Relaxed structures from a DFT study of an adatom of Pd on free-standing monolayer 2H-MoSe2

They can include metastable forms and reference structures, such as a clean host or a free molecule. Learned potentials proposed many of the starting structures, and made any amorphous part.

A slab (Mo36PdSe72, charge -1, net moment 1 μB), relaxed in r2SCAN+rVV10:
109
Lattice="19.822 0 0 -9.911 17.1663 0 0 0 19" pbc="T T F"
Se -0.009 1.902 7.019
Se 3.304 1.907 6.997
Se 6.609 1.904 6.994
Se 9.91 1.904 6.995
Se 13.213 1.904 6.994
Se 16.528 1.903 7.023
Se -1.651 4.757 7.019
Se 1.652 4.772 6.996
Se 4.955 4.768 6.995
Se 8.26 4.768 6.992
Se 11.565 4.767 6.996
Se 14.868 4.773 6.995
Se -3.3 7.624 7.006
Se -0.004 7.624 7.007
Se 3.301 7.632 6.995
Se 6.607 7.629 6.992
Se 9.912 7.628 6.991
Se 13.218 7.632 6.996
Se -4.953 10.491 7
Se -1.651 10.491 7
Se 1.65 10.491 7
Se 4.952 10.49 6.993
Se 8.26 10.49 6.992
Se 11.568 10.49 6.992
Se 6.606 13.35 6.992
Se -6.609 13.356 7.001
Se -3.303 13.351 6.999
Se -0.001 13.35 6.999
Se 3.307 13.358 7.003
Se 9.912 13.351 6.995
Se -8.268 16.218 7.014
Se -4.962 16.212 7.002
Se -1.652 16.21 6.999
Se 1.659 16.213 7.003
Se 4.968 16.219 7.016
Se 8.261 16.226 7.016
Mo 1.658 2.87 8.645
Mo 14.852 2.87 8.643
Mo 6.61 5.722 8.649
Mo 9.91 5.722 8.65
Mo 8.26 8.581 8.648
Mo 6.605 11.439 8.648
Mo 9.916 11.438 8.648
Mo 8.256 14.297 8.642
Mo -0.002 0.001 8.686
Mo 3.301 0.002 8.662
Mo 6.608 -0.001 8.654
Mo 13.218 0.003 8.663
Mo 16.528 0 8.688
Mo -1.647 2.855 8.69
Mo 4.963 2.859 8.65
Mo 8.258 2.862 8.651
Mo 11.559 2.858 8.651
Mo 0.005 5.717 8.665
Mo 3.306 5.727 8.652
Mo 13.215 5.727 8.652
Mo 16.517 5.718 8.666
Mo -4.954 8.584 8.657
Mo -1.653 8.589 8.661
Mo 1.652 8.583 8.656
Mo 4.956 8.583 8.65
Mo 11.561 8.583 8.651
Mo -6.607 11.444 8.654
Mo -3.302 11.445 8.657
Mo -0.001 11.445 8.657
Mo 3.304 11.444 8.654
Mo -4.953 14.304 8.658
Mo -1.651 14.304 8.656
Mo 1.647 14.304 8.658
Mo 4.964 14.304 8.661
Mo 11.56 14.305 8.661
Mo 0.001 17.164 8.655
Se 3.307 1.914 10.312
Se 6.609 1.907 10.311
Se 9.91 1.907 10.31
Se 13.212 1.913 10.314
Se -1.651 4.774 10.333
Se 1.661 4.769 10.318
Se 4.958 4.769 10.305
Se 8.26 4.77 10.308
Se 11.562 4.768 10.305
Se 14.859 4.768 10.316
Se -3.305 7.629 10.317
Se 0.001 7.629 10.316
Se 3.306 7.63 10.311
Se 6.61 7.628 10.307
Se 9.909 7.628 10.308
Se 13.213 7.631 10.311
Se -4.956 10.491 10.312
Se -1.651 10.495 10.318
Se 1.653 10.491 10.312
Se 4.957 10.49 10.309
Se 8.26 10.488 10.303
Se 11.563 10.489 10.31
Se 6.612 13.343 10.313
Se 9.907 13.344 10.31
Se -6.608 13.35 10.313
Se -3.301 13.351 10.316
Se -0.002 13.351 10.317
Se 3.306 13.351 10.312
Se -8.253 16.208 10.33
Se -4.955 16.213 10.313
Se -1.652 16.213 10.311
Se 1.653 16.213 10.314
Se 4.952 16.208 10.329
Se 0.002 1.905 10.379
Se 16.519 1.907 10.378
Se 8.262 16.213 10.378
Pd 18.169 0.954 12.009

A slab (Mo36PdSe72, charge -1, net moment 1 μB), relaxed in HSE06:
109
Lattice="19.6876 0 0 -9.8438 17.05 0 0 0 19" pbc="T T F"
Se 6.563 1.89 6.948
Se 9.843 1.89 6.948
Se 13.125 1.891 6.946
Se 1.641 4.736 6.947
Se 4.92 4.734 6.947
Se 8.204 4.735 6.944
Se 11.487 4.734 6.947
Se 14.768 4.738 6.945
Se 3.279 7.58 6.948
Se 6.562 7.578 6.945
Se 9.845 7.578 6.944
Se 13.128 7.581 6.947
Se 4.919 10.421 6.948
Se 8.204 10.422 6.948
Se 11.488 10.422 6.948
Se 6.563 13.261 6.948
Se -0.01 1.887 6.959
Se 3.279 1.894 6.95
Se 16.417 1.888 6.962
Se -1.639 4.728 6.963
Se -3.278 7.574 6.955
Se -0.003 7.574 6.956
Se -4.92 10.421 6.953
Se -1.641 10.421 6.954
Se 1.639 10.421 6.954
Se -6.565 13.266 6.956
Se -3.281 13.261 6.955
Se -0.001 13.261 6.955
Se 3.283 13.266 6.957
Se 9.843 13.263 6.951
Se -8.208 16.106 6.963
Se -4.927 16.102 6.957
Se -1.641 16.1 6.954
Se 1.645 16.101 6.956
Se 4.929 16.106 6.964
Se 8.204 16.115 6.959
Mo 3.279 0.002 8.607
Mo 6.563 -0.001 8.602
Mo 9.844 -0.001 8.601
Mo 13.127 0.002 8.606
Mo 16.417 0 8.624
Mo 19.683 0.003 8.622
Mo -1.636 2.832 8.623
Mo 1.64 2.846 8.59
Mo 4.926 2.84 8.597
Mo 8.203 2.841 8.596
Mo 11.482 2.839 8.595
Mo 14.757 2.847 8.586
Mo 0.005 5.679 8.605
Mo 3.283 5.686 8.596
Mo 6.564 5.683 8.594
Mo 9.844 5.683 8.593
Mo 13.127 5.687 8.595
Mo 16.405 5.681 8.605
Mo -4.92 8.526 8.601
Mo -1.642 8.529 8.605
Mo 1.64 8.525 8.601
Mo 4.922 8.525 8.596
Mo 8.204 8.524 8.594
Mo 11.485 8.526 8.596
Mo -6.562 11.367 8.602
Mo -3.28 11.368 8.605
Mo -0.001 11.367 8.605
Mo 3.281 11.367 8.602
Mo 6.561 11.364 8.597
Mo 9.847 11.364 8.597
Mo -4.92 14.207 8.606
Mo -1.641 14.207 8.605
Mo 1.636 14.207 8.606
Mo 4.929 14.206 8.606
Mo 8.199 14.207 8.591
Mo 11.481 14.209 8.607
Se 6.563 1.895 10.249
Se 9.844 1.896 10.248
Se 4.924 4.736 10.243
Se 8.204 4.738 10.245
Se 11.485 4.736 10.241
Se 3.282 7.577 10.248
Se 6.565 7.576 10.245
Se 9.843 7.576 10.244
Se 13.125 7.577 10.247
Se 4.923 10.419 10.249
Se 8.204 10.418 10.244
Se 11.484 10.419 10.249
Se -0.02 1.881 10.31
Se 3.279 1.902 10.25
Se 13.126 1.901 10.25
Se 16.428 1.882 10.312
Se -1.64 4.739 10.26
Se 1.647 4.734 10.253
Se 14.761 4.732 10.25
Se -3.282 7.576 10.252
Se 0.001 7.575 10.251
Se -4.922 10.419 10.251
Se -1.641 10.421 10.256
Se 1.642 10.419 10.251
Se -6.565 13.261 10.254
Se -3.28 13.26 10.257
Se -0.002 13.26 10.257
Se 3.284 13.261 10.252
Se 6.568 13.257 10.254
Se 9.837 13.26 10.251
Se -8.2 16.101 10.263
Se -4.923 16.105 10.254
Se -1.64 16.104 10.252
Se 1.642 16.105 10.253
Se 4.919 16.101 10.261
Se 8.205 16.127 10.31
Pd 18.044 0.951 12.056

A slab (Mo36PdSe72, charge -2), relaxed in r2SCAN+rVV10:
109
Lattice="19.822 0 0 -9.911 17.1663 0 0 0 19" pbc="T T F"
Se 3.297 1.903 7.19
Se 6.601 1.908 7.167
Se 9.91 1.908 7.154
Se 13.219 1.908 7.167
Se 16.522 1.903 7.19
Se -1.652 4.76 7.177
Se 1.65 4.76 7.177
Se 4.953 4.762 7.167
Se 8.257 4.767 7.156
Se 11.563 4.767 7.157
Se 14.867 4.762 7.167
Se -3.305 7.627 7.156
Se -0.001 7.623 7.159
Se 3.303 7.627 7.156
Se 6.608 7.627 7.154
Se 9.91 7.629 7.157
Se 13.212 7.627 7.154
Se -4.958 10.49 7.156
Se -1.654 10.489 7.153
Se 1.652 10.489 7.153
Se 4.956 10.49 7.156
Se 8.262 10.493 7.167
Se 11.558 10.493 7.167
Se -6.614 13.355 7.178
Se -3.309 13.353 7.159
Se -0.001 13.351 7.153
Se 3.307 13.353 7.159
Se 6.612 13.355 7.178
Se 9.91 13.356 7.19
Se -4.963 16.214 7.177
Se -1.654 16.212 7.156
Se 1.652 16.212 7.156
Se 4.961 16.214 7.178
Se -0.001 1.876 7.265
Se -8.286 16.226 7.265
Se 8.284 16.226 7.265
Mo 9.91 0.002 8.807
Mo 4.955 2.86 8.83
Mo 8.262 2.859 8.811
Mo 11.558 2.86 8.811
Mo 14.865 2.86 8.83
Mo -3.308 5.729 8.817
Mo -0.001 5.73 8.826
Mo 3.306 5.729 8.817
Mo 6.608 5.725 8.811
Mo 9.91 5.721 8.808
Mo 13.212 5.725 8.811
Mo -1.651 8.583 8.808
Mo 1.648 8.583 8.808
Mo 4.957 8.58 8.807
Mo 8.256 8.578 8.811
Mo 11.564 8.578 8.811
Mo 14.862 8.58 8.807
Mo -6.603 11.436 8.817
Mo -3.303 11.445 8.808
Mo -0.001 11.443 8.804
Mo 3.301 11.445 8.808
Mo 6.601 11.436 8.817
Mo 9.91 11.442 8.831
Mo -4.949 14.3 8.826
Mo -1.653 14.302 8.808
Mo 1.651 14.302 8.808
Mo 4.947 14.3 8.826
Mo -3.296 17.164 8.817
Mo 3.294 17.164 8.817
Mo -0.001 -0.001 8.95
Mo 3.331 0.01 8.856
Mo 16.489 0.01 8.857
Mo 1.675 2.879 8.856
Mo 18.144 2.879 8.856
Mo 8.254 14.273 8.857
Mo 11.566 14.273 8.857
Se 3.321 1.917 10.505
Se 6.619 1.907 10.47
Se 9.91 1.906 10.463
Se 13.201 1.907 10.471
Se 16.499 1.917 10.505
Se -1.666 4.803 10.486
Se 1.664 4.803 10.486
Se 4.961 4.777 10.47
Se 8.26 4.768 10.462
Se 11.56 4.769 10.462
Se 14.858 4.778 10.471
Se -3.307 7.639 10.463
Se -0.001 7.642 10.467
Se 3.305 7.638 10.463
Se 6.606 7.628 10.463
Se 9.91 7.625 10.462
Se 13.214 7.628 10.464
Se -4.949 10.482 10.463
Se -1.651 10.49 10.459
Se 1.649 10.49 10.459
Se 4.947 10.482 10.463
Se 8.253 10.478 10.471
Se 11.567 10.478 10.471
Se -6.584 13.321 10.487
Se -3.293 13.344 10.468
Se -0.001 13.348 10.459
Se 3.291 13.344 10.468
Se 6.581 13.321 10.487
Se 9.91 13.329 10.505
Se -4.919 16.204 10.487
Se -1.643 16.208 10.463
Se 1.641 16.208 10.463
Se 4.917 16.205 10.487
Se -0.001 2.051 10.562
Se -8.135 16.139 10.562
Se 8.133 16.139 10.562
Pd -0.001 -0.001 11.847

A slab (Mo36PdSe72, charge -2), relaxed in r2SCAN+rVV10:
109
Lattice="19.822 0 0 -9.911 17.1663 0 0 0 19" pbc="T T F"
Se -0.015 1.894 7.01
Se 3.296 1.906 6.988
Se 6.609 1.9 6.981
Se 9.91 1.9 6.981
Se 13.222 1.905 6.987
Se 16.534 1.894 7.011
Se -1.651 4.747 7.011
Se 1.651 4.773 6.974
Se 4.953 4.765 6.98
Se 8.26 4.77 6.971
Se 11.567 4.766 6.98
Se 14.869 4.774 6.974
Se -3.295 7.622 6.996
Se -0.008 7.622 6.996
Se 3.301 7.633 6.982
Se 6.608 7.627 6.974
Se 9.912 7.628 6.973
Se 13.219 7.634 6.982
Se -4.952 10.494 6.992
Se -1.651 10.5 6.987
Se 1.649 10.493 6.992
Se 4.951 10.493 6.978
Se 8.26 10.49 6.978
Se 11.569 10.493 6.978
Se -6.61 13.36 6.998
Se -3.301 13.352 6.99
Se -0.002 13.352 6.99
Se 3.306 13.36 6.998
Se 6.615 13.351 6.99
Se 9.904 13.352 6.992
Se -8.274 16.216 7.009
Se -4.966 16.214 6.992
Se -1.651 16.209 6.99
Se 1.663 16.213 6.992
Se 4.971 16.215 7.009
Se 8.26 16.237 6.998
Mo 1.647 2.883 8.628
Mo 4.962 2.857 8.634
Mo 8.259 2.871 8.634
Mo 11.558 2.857 8.634
Mo 14.869 2.884 8.627
Mo 3.302 5.723 8.635
Mo 6.612 5.72 8.631
Mo 9.908 5.72 8.631
Mo 13.219 5.724 8.635
Mo -4.951 8.583 8.643
Mo -1.652 8.604 8.649
Mo 1.649 8.583 8.643
Mo 4.959 8.588 8.635
Mo 8.26 8.578 8.631
Mo 11.559 8.589 8.635
Mo -3.299 11.447 8.649
Mo -0.004 11.447 8.649
Mo 3.307 11.442 8.644
Mo 6.604 11.427 8.637
Mo 9.916 11.427 8.637
Mo 13.213 11.442 8.644
Mo -1.651 14.303 8.649
Mo 8.258 14.326 8.636
Mo -3.305 17.162 8.643
Mo 0.003 17.161 8.643
Mo 3.297 -0.001 8.654
Mo 13.222 -0.001 8.654
Mo 18.172 2.84 8.687
Mo 0.012 5.707 8.65
Mo 16.508 5.708 8.65
Mo -4.947 14.311 8.651
Mo 1.643 14.311 8.651
Mo 4.968 14.302 8.653
Mo 11.552 14.303 8.654
Mo 6.622 17.161 8.685
Mo 9.897 17.162 8.685
Se 3.299 1.92 10.294
Se 6.608 1.909 10.295
Se 9.911 1.909 10.294
Se 13.22 1.919 10.294
Se -1.651 4.773 10.319
Se 1.663 4.772 10.309
Se 4.958 4.768 10.285
Se 8.26 4.775 10.294
Se 11.562 4.768 10.284
Se 14.857 4.771 10.308
Se -3.303 7.625 10.299
Se 0 7.625 10.299
Se 3.307 7.63 10.293
Se 6.612 7.624 10.291
Se 9.907 7.624 10.291
Se 13.212 7.63 10.293
Se -4.955 10.489 10.299
Se -1.651 10.5 10.313
Se 1.653 10.489 10.299
Se 4.956 10.488 10.3
Se 8.26 10.482 10.29
Se 11.563 10.488 10.3
Se 6.617 13.339 10.303
Se 9.901 13.339 10.302
Se -6.608 13.352 10.302
Se -3.299 13.35 10.312
Se -0.004 13.35 10.312
Se 3.305 13.352 10.301
Se -8.254 16.206 10.325
Se -4.957 16.218 10.306
Se -1.651 16.215 10.3
Se 1.655 16.218 10.306
Se 4.951 16.205 10.325
Se -0.005 1.9 10.384
Se 16.523 1.9 10.383
Se 8.259 16.224 10.39
Pd 18.168 0.963 12.029

A slab (Mo36PdSe72, charge -2, net moment 2 μB), relaxed in r2SCAN+rVV10:
109
Lattice="19.822 0 0 -9.911 17.1663 0 0 0 19" pbc="T T F"
Se -0.012 1.9 7.025
Se 3.304 1.905 6.997
Se 6.608 1.902 6.994
Se 9.911 1.901 6.994
Se 13.215 1.904 6.996
Se 16.528 1.902 7.026
Se -1.65 4.753 7.021
Se 1.65 4.769 6.996
Se 4.953 4.766 6.992
Se 8.26 4.767 6.988
Se 11.566 4.767 6.992
Se 14.869 4.77 6.995
Se -3.299 7.622 7.006
Se -0.004 7.621 7.007
Se 3.301 7.632 6.993
Se 6.606 7.63 6.988
Se 9.913 7.629 6.988
Se 13.22 7.633 6.993
Se -4.952 10.491 7.002
Se -1.651 10.492 7.002
Se 1.649 10.492 7.002
Se 4.952 10.492 6.993
Se 8.26 10.494 6.993
Se 11.568 10.492 6.993
Se -6.61 13.359 7.006
Se -3.304 13.352 7.003
Se 0 13.351 7.003
Se 3.309 13.36 7.008
Se 6.606 13.353 6.996
Se 9.913 13.352 6.996
Se -8.272 16.22 7.021
Se -4.963 16.212 7.006
Se -1.651 16.21 7.002
Se 1.661 16.213 7.007
Se 4.97 16.22 7.022
Se 8.26 16.226 7.025
Mo 1.662 2.867 8.644
Mo 4.961 2.858 8.648
Mo 8.259 2.862 8.646
Mo 11.559 2.859 8.647
Mo 14.853 2.869 8.643
Mo 3.305 5.727 8.647
Mo 6.61 5.722 8.642
Mo 9.91 5.722 8.642
Mo 13.215 5.727 8.647
Mo 4.955 8.583 8.646
Mo 8.261 8.581 8.642
Mo 11.562 8.583 8.646
Mo 6.603 11.441 8.648
Mo 9.916 11.441 8.647
Mo 8.259 14.294 8.644
Mo 3.301 0.005 8.664
Mo 6.606 -0.001 8.654
Mo 9.913 -0.001 8.654
Mo 13.219 0.005 8.664
Mo 16.526 0.004 8.694
Mo 19.817 0.003 8.693
Mo 18.17 2.853 8.693
Mo 0.005 5.714 8.664
Mo 16.516 5.715 8.664
Mo -4.953 8.583 8.653
Mo -1.653 8.588 8.66
Mo 1.653 8.582 8.654
Mo -6.607 11.445 8.654
Mo -3.301 11.445 8.658
Mo -0.001 11.445 8.658
Mo 3.305 11.444 8.654
Mo -4.954 14.304 8.66
Mo -1.651 14.303 8.658
Mo 1.648 14.305 8.66
Mo 4.965 14.306 8.664
Mo 11.557 14.305 8.664
Se 3.309 1.916 10.312
Se 6.609 1.909 10.305
Se 9.91 1.909 10.305
Se 13.209 1.916 10.312
Se -1.651 4.775 10.332
Se 1.663 4.769 10.313
Se 4.959 4.769 10.297
Se 8.26 4.772 10.3
Se 11.56 4.77 10.297
Se 14.857 4.769 10.312
Se -3.305 7.628 10.312
Se 0.002 7.628 10.311
Se 3.307 7.63 10.305
Se 6.61 7.628 10.299
Se 9.909 7.627 10.299
Se 13.213 7.63 10.304
Se -4.956 10.489 10.308
Se -1.651 10.494 10.316
Se 1.653 10.49 10.309
Se 4.957 10.487 10.305
Se 8.261 10.487 10.297
Se 11.562 10.488 10.305
Se -0.002 13.349 10.316
Se 6.613 13.342 10.313
Se 9.907 13.342 10.312
Se -6.608 13.35 10.313
Se -3.302 13.351 10.315
Se 3.307 13.351 10.312
Se -8.254 16.209 10.331
Se -4.955 16.214 10.313
Se -1.651 16.214 10.309
Se 1.652 16.215 10.313
Se 4.951 16.209 10.332
Se 0.003 1.907 10.382
Se 16.513 1.911 10.381
Se 8.261 16.209 10.382
Pd 18.162 0.952 12.012

A slab (Mo36PdSe72, charge -2), relaxed in r2SCAN+rVV10:
109
Lattice="19.822 0 0 -9.911 17.1663 0 0 0 19" pbc="T T F"
Se 3.298 1.904 7.191
Se 6.601 1.909 7.167
Se 9.911 1.909 7.154
Se 13.221 1.909 7.167
Se 16.524 1.904 7.19
Se -1.65 4.76 7.179
Se 1.65 4.76 7.179
Se 4.954 4.762 7.167
Se 8.258 4.767 7.157
Se 11.564 4.767 7.157
Se 14.868 4.762 7.168
Se -3.304 7.628 7.156
Se 0 7.623 7.158
Se 3.304 7.627 7.156
Se 6.609 7.628 7.154
Se 9.911 7.63 7.157
Se 13.213 7.628 7.154
Se -4.957 10.491 7.156
Se -1.653 10.489 7.152
Se 1.653 10.489 7.152
Se 4.957 10.491 7.156
Se 8.264 10.494 7.167
Se 11.558 10.494 7.168
Se -6.614 13.356 7.179
Se -3.309 13.354 7.158
Se 0 13.352 7.152
Se 3.309 13.354 7.158
Se 6.613 13.356 7.179
Se 9.911 13.357 7.191
Se -4.963 16.215 7.179
Se -1.653 16.213 7.156
Se 1.653 16.213 7.156
Se 4.963 16.215 7.179
Se 0 1.877 7.268
Se -8.285 16.227 7.268
Se 8.285 16.227 7.268
Mo 6.616 -0.002 8.818
Mo 9.911 0.003 8.807
Mo 13.206 -0.001 8.818
Mo 4.955 2.861 8.832
Mo 8.264 2.86 8.811
Mo 11.558 2.86 8.811
Mo 14.866 2.861 8.832
Mo -3.307 5.73 8.818
Mo 0 5.731 8.827
Mo 3.307 5.729 8.818
Mo 6.609 5.726 8.811
Mo 9.911 5.722 8.808
Mo 13.213 5.726 8.811
Mo -1.649 8.583 8.807
Mo 1.649 8.583 8.807
Mo 4.959 8.581 8.807
Mo 8.256 8.579 8.811
Mo 11.566 8.579 8.811
Mo 14.863 8.581 8.807
Mo -6.602 11.437 8.818
Mo -3.302 11.446 8.807
Mo 0 11.444 8.803
Mo 3.302 11.446 8.807
Mo 6.602 11.437 8.818
Mo 9.911 11.444 8.832
Mo -4.947 14.3 8.827
Mo -1.653 14.302 8.807
Mo 1.653 14.302 8.807
Mo 4.947 14.3 8.827
Mo 3.332 0.012 8.858
Mo 16.489 0.013 8.858
Mo 1.677 2.879 8.858
Mo 18.144 2.879 8.859
Mo 8.256 14.273 8.858
Mo 11.566 14.274 8.859
Mo 0 -0.001 8.953
Se 3.322 1.918 10.507
Se 6.62 1.908 10.471
Se 9.911 1.906 10.464
Se 13.202 1.908 10.471
Se 16.499 1.918 10.508
Se -1.665 4.805 10.488
Se 1.664 4.804 10.487
Se 4.963 4.778 10.471
Se 8.261 4.769 10.462
Se 11.561 4.769 10.462
Se 14.859 4.778 10.471
Se -3.306 7.64 10.463
Se 0 7.643 10.468
Se 3.306 7.64 10.463
Se 6.607 7.629 10.464
Se 9.911 7.627 10.462
Se 13.215 7.629 10.464
Se -4.947 10.483 10.463
Se -1.65 10.491 10.458
Se 1.65 10.491 10.458
Se 4.947 10.483 10.463
Se 8.254 10.478 10.471
Se 11.568 10.479 10.471
Se -6.582 13.322 10.488
Se -3.291 13.344 10.468
Se 0 13.349 10.458
Se 3.291 13.344 10.468
Se 6.582 13.322 10.487
Se 9.911 13.329 10.508
Se -4.918 16.205 10.488
Se -1.641 16.209 10.463
Se 1.641 16.209 10.463
Se 4.917 16.205 10.487
Se 0 2.052 10.564
Se -8.134 16.14 10.565
Se 8.133 16.139 10.564
Pd -0.001 -0.001 11.848

A slab (Mo36PdSe72, charge -2), relaxed in HSE06:
109
Lattice="19.6876 0 0 -9.8438 17.05 0 0 0 19" pbc="T T F"
Se -0.024 1.877 6.935
Se 3.27 1.902 6.936
Se 6.564 1.888 6.924
Se 9.844 1.889 6.927
Se 13.129 1.892 6.924
Se 16.429 1.882 6.95
Se 1.644 4.731 6.926
Se 4.922 4.734 6.925
Se 8.206 4.736 6.919
Se 11.49 4.733 6.927
Se 14.77 4.732 6.927
Se -3.275 7.568 6.937
Se -0.006 7.57 6.939
Se 3.278 7.579 6.925
Se 6.565 7.577 6.92
Se 9.845 7.576 6.919
Se 13.13 7.581 6.927
Se -4.919 10.421 6.934
Se -1.641 10.424 6.932
Se 1.638 10.421 6.934
Se 4.919 10.422 6.926
Se 8.205 10.421 6.925
Se 11.491 10.422 6.924
Se -6.569 13.27 6.938
Se -3.281 13.26 6.933
Se -0.005 13.258 6.931
Se 3.285 13.271 6.94
Se 6.567 13.261 6.924
Se 9.832 13.268 6.936
Se -4.933 16.104 6.938
Se -1.641 16.099 6.934
Se 1.652 16.102 6.937
Se 8.207 16.132 6.936
Se -1.636 4.719 6.952
Se -8.215 16.11 6.951
Se 4.939 16.109 6.953
Mo 3.275 0.007 8.589
Mo 6.562 0 8.581
Mo 13.132 0.009 8.587
Mo 16.433 0.001 8.621
Mo 19.676 0.008 8.619
Mo -1.627 2.82 8.621
Mo 1.613 2.843 8.569
Mo 4.935 2.842 8.573
Mo 8.2 2.844 8.574
Mo 11.485 2.836 8.574
Mo 14.76 2.84 8.564
Mo 0.014 5.671 8.587
Mo 3.288 5.688 8.574
Mo 6.568 5.682 8.57
Mo 9.844 5.684 8.57
Mo 13.13 5.686 8.573
Mo 16.404 5.674 8.588
Mo -4.917 8.525 8.58
Mo -1.647 8.536 8.586
Mo 1.641 8.524 8.58
Mo 4.922 8.524 8.573
Mo 8.207 8.521 8.57
Mo 11.48 8.526 8.574
Mo -6.562 11.368 8.581
Mo -3.279 11.368 8.585
Mo -0.003 11.368 8.585
Mo 3.282 11.367 8.58
Mo 6.562 11.361 8.574
Mo 9.85 11.357 8.573
Mo -4.92 14.206 8.586
Mo -1.641 14.205 8.585
Mo 1.626 14.206 8.586
Mo 4.94 14.202 8.587
Mo 8.185 14.228 8.569
Mo 11.477 14.212 8.589
Mo 0.002 17.046 8.58
Se 3.274 1.91 10.227
Se 6.563 1.895 10.229
Se 9.844 1.895 10.225
Se 13.129 1.903 10.234
Se -1.636 4.742 10.247
Se 1.652 4.733 10.238
Se 4.927 4.736 10.219
Se 8.206 4.741 10.224
Se 11.486 4.735 10.217
Se 14.761 4.726 10.231
Se -3.282 7.572 10.232
Se 0.001 7.573 10.229
Se 3.283 7.577 10.227
Se 6.569 7.574 10.223
Se 9.841 7.574 10.225
Se 13.125 7.577 10.225
Se -4.923 10.418 10.229
Se -1.641 10.426 10.241
Se 1.643 10.418 10.228
Se 4.923 10.418 10.226
Se 8.205 10.416 10.219
Se 11.484 10.419 10.229
Se -6.568 13.262 10.233
Se -3.279 13.259 10.24
Se -0.006 13.257 10.241
Se 3.286 13.263 10.228
Se 6.57 13.253 10.24
Se 9.826 13.261 10.226
Se -4.925 16.107 10.232
Se -1.64 16.104 10.229
Se 1.645 16.106 10.231
Se 4.919 16.097 10.246
Se -0.032 1.872 10.329
Se 16.439 1.876 10.32
Se -8.198 16.1 10.251
Se 8.207 16.142 10.329
Pd 18.045 0.948 12.081

A slab (Mo36PdSe72, charge +1, net moment 1 μB), relaxed in HSE06:
109
Lattice="19.6876 0 0 -9.8438 17.05 0 0 0 19" pbc="T T F"
Se 0.002 1.894 7.043
Se 3.284 1.897 7.013
Se 6.562 1.897 7
Se 9.842 1.896 6.992
Se 13.122 1.897 6.997
Se 16.398 1.9 6.999
Se -1.643 4.729 7.016
Se 1.647 4.723 7.022
Se 4.923 4.735 7.006
Se 8.202 4.738 6.995
Se 11.481 4.739 6.991
Se 14.762 4.738 6.998
Se -3.279 7.576 6.996
Se 0.005 7.566 7.007
Se 3.285 7.573 7.005
Se 6.564 7.577 7.001
Se 9.842 7.579 6.995
Se 13.124 7.579 6.993
Se -4.92 10.418 6.994
Se -1.635 10.415 6.996
Se 1.647 10.415 7.002
Se 4.927 10.419 7.005
Se 8.205 10.42 7.007
Se 11.482 10.42 7.001
Se -6.563 13.258 7.003
Se -3.279 13.26 6.996
Se 0.007 13.259 6.996
Se 3.293 13.262 7.006
Se 6.577 13.262 7.021
Se 9.843 13.259 7.016
Se -8.203 16.103 7.028
Se -4.919 16.104 7.002
Se -1.638 16.102 6.993
Se 1.642 16.102 6.995
Se 4.926 16.107 7.014
Se 8.205 16.101 7.042
Mo 6.57 -0.001 8.649
Mo 9.845 0.001 8.644
Mo 8.206 2.843 8.646
Mo 11.48 2.845 8.644
Mo 9.843 5.684 8.645
Mo 13.12 5.685 8.644
Mo -4.922 8.524 8.645
Mo -1.639 8.521 8.65
Mo 11.485 8.523 8.647
Mo -6.558 11.361 8.65
Mo -3.278 11.364 8.645
Mo 0.004 11.364 8.648
Mo -1.636 14.207 8.645
Mo 1.645 14.209 8.649
Mo 0.002 0 8.675
Mo 3.297 0.005 8.665
Mo 13.118 0.004 8.652
Mo 16.395 0.031 8.671
Mo 1.662 2.834 8.687
Mo 4.928 2.843 8.661
Mo 14.757 2.847 8.655
Mo 18.014 2.834 8.673
Mo 0.002 5.675 8.666
Mo 3.288 5.684 8.662
Mo 6.566 5.683 8.652
Mo 16.399 5.687 8.653
Mo 1.644 8.521 8.655
Mo 4.925 8.523 8.655
Mo 8.205 8.523 8.653
Mo 3.286 11.365 8.655
Mo 6.565 11.361 8.662
Mo 9.846 11.361 8.662
Mo -4.918 14.206 8.65
Mo 4.929 14.211 8.665
Mo 8.216 14.196 8.686
Mo 11.491 14.194 8.666
Se -0.017 1.934 10.33
Se 3.311 1.891 10.324
Se 6.577 1.893 10.302
Se 9.844 1.895 10.296
Se 13.11 1.9 10.301
Se 16.374 1.911 10.327
Se -1.658 4.749 10.31
Se 1.654 4.749 10.319
Se 4.934 4.74 10.31
Se 8.209 4.736 10.299
Se 11.481 4.738 10.296
Se 14.753 4.746 10.301
Se -3.285 7.583 10.3
Se 0 7.58 10.307
Se 3.286 7.582 10.309
Se 6.567 7.576 10.304
Se 9.847 7.574 10.3
Se 13.125 7.578 10.296
Se -4.916 10.415 10.297
Se -1.638 10.418 10.297
Se 1.641 10.419 10.303
Se 4.921 10.414 10.308
Se 8.206 10.408 10.31
Se 11.493 10.409 10.303
Se -6.546 13.245 10.306
Se 6.556 13.244 10.319
Se 9.86 13.239 10.323
Se -3.273 13.257 10.296
Se 0.002 13.26 10.297
Se 3.279 13.26 10.306
Se -8.157 16.079 10.316
Se -4.9 16.097 10.305
Se -1.633 16.1 10.297
Se 1.634 16.103 10.3
Se 4.902 16.111 10.309
Se 8.157 16.099 10.329
Pd 19.517 0.107 12.009
